Relaxed crystal structures

GaNb4Se8 (R3m), relaxed in r2SCAN:
{"group": "R3m", "cell": {"a": 7.38, "c": 18.43}, "sites": [["Ga", "3a", 0, 0, 0], ["Nb", "3a", 0, 0, 0.3868], ["Nb", "9b", 0.2007, 0.7993, 0.1981], ["Se", "3a", 0, 0, 0.1318], ["Se", "3a", 0, 0, 0.633], ["Se", "9b", 0.1761, 0.8239, 0.4487], ["Se", "9b", 0.1769, 0.8231, 0.9496]]}

GaNb4S8 (R3m), relaxed in r2SCAN:
{"group": "R3m", "cell": {"a": 7.071, "c": 17.595}, "sites": [["Ga", "3a", 0, 0, 0], ["Nb", "3a", 0, 0, 0.3854], ["Nb", "9b", 0.1971, 0.8029, 0.199], ["S", "3a", 0, 0, 0.1305], ["S", "3a", 0, 0, 0.6308], ["S", "9b", 0.1727, 0.8273, 0.45], ["S", "9b", 0.1751, 0.8249, 0.9506]]}

AlTa4S8 (R3m), relaxed in r2SCAN:
{"group": "R3m", "cell": {"a": 7.026, "c": 17.485}, "sites": [["Al", "3a", 0, 0, 0], ["Ta", "3a", 0, 0, 0.3871], ["Ta", "9b", 0.1973, 0.8027, 0.1996], ["S", "3a", 0, 0, 0.1305], ["S", "3a", 0, 0, 0.6324], ["S", "9b", 0.174, 0.826, 0.4504], ["S", "9b", 0.175, 0.825, 0.9515]]}

GaTa4Te8 (R3m), relaxed in r2SCAN:
{"group": "R3m", "cell": {"a": 7.864, "c": 19.735}, "sites": [["Ga", "3a", 0, 0, 0], ["Ta", "3a", 0, 0, 0.3901], ["Ta", "9b", 0.2063, 0.7937, 0.1973], ["Te", "3a", 0, 0, 0.1342], ["Te", "3a", 0, 0, 0.6362], ["Te", "9b", 0.18, 0.82, 0.4479], ["Te", "9b", 0.1805, 0.8195, 0.9489]]}

InTa4Te8 (R3m), relaxed in r2SCAN:
{"group": "R3m", "cell": {"a": 7.947, "c": 19.996}, "sites": [["In", "3a", 0, 0, 0], ["Ta", "3a", 0, 0, 0.3892], ["Ta", "9b", 0.2068, 0.7932, 0.1962], ["Te", "3a", 0, 0, 0.1375], ["Te", "3a", 0, 0, 0.6338], ["Te", "9b", 0.1783, 0.8217, 0.4472], ["Te", "9b", 0.1854, 0.8146, 0.9464]]}

InTa4Se8 (R3m), relaxed in r2SCAN:
{"group": "R3m", "cell": {"a": 7.43, "c": 18.633}, "sites": [["In", "3a", 0, 0, 0], ["Ta", "3a", 0, 0, 0.3872], ["Ta", "9b", 0.2023, 0.7977, 0.197], ["Se", "3a", 0, 0, 0.137], ["Se", "3a", 0, 0, 0.6317], ["Se", "9b", 0.1751, 0.8249, 0.4478], ["Se", "9b", 0.1846, 0.8154, 0.9468]]}

InTa4S8 (R3m), relaxed in r2SCAN:
{"group": "R3m", "cell": {"a": 7.127, "c": 17.805}, "sites": [["In", "3a", 0, 0, 0], ["Ta", "3a", 0, 0, 0.386], ["Ta", "9b", 0.1983, 0.8017, 0.198], ["S", "3a", 0, 0, 0.1367], ["S", "3a", 0, 0, 0.6292], ["S", "9b", 0.1714, 0.8286, 0.4494], ["S", "9b", 0.184, 0.816, 0.9476]]}

Ta4BSe8 (R3m), relaxed in r2SCAN:
{"group": "R3m", "cell": {"a": 7.18, "c": 17.847}, "sites": [["B", "3a", 0, 0, 0], ["Ta", "3a", 0, 0, 0.3868], ["Ta", "9b", 0.1994, 0.8006, 0.1996], ["Se", "3a", 0, 0, 0.1213], ["Se", "3a", 0, 0, 0.6378], ["Se", "9b", 0.1804, 0.8196, 0.4488], ["Se", "9b", 0.163, 0.837, 0.9545]]}

AlV4S8 (R3m), relaxed in r2SCAN:
{"group": "R3m", "cell": {"a": 6.815, "c": 17.015}, "sites": [["Al", "3a", 0, 0, 0], ["V", "3a", 0, 0, 0.3837], ["V", "9b", 0.1963, 0.8037, 0.1993], ["S", "3a", 0, 0, 0.133], ["S", "3a", 0, 0, 0.6274], ["S", "9b", 0.17, 0.83, 0.4566], ["S", "9b", 0.178, 0.822, 0.9511]]}
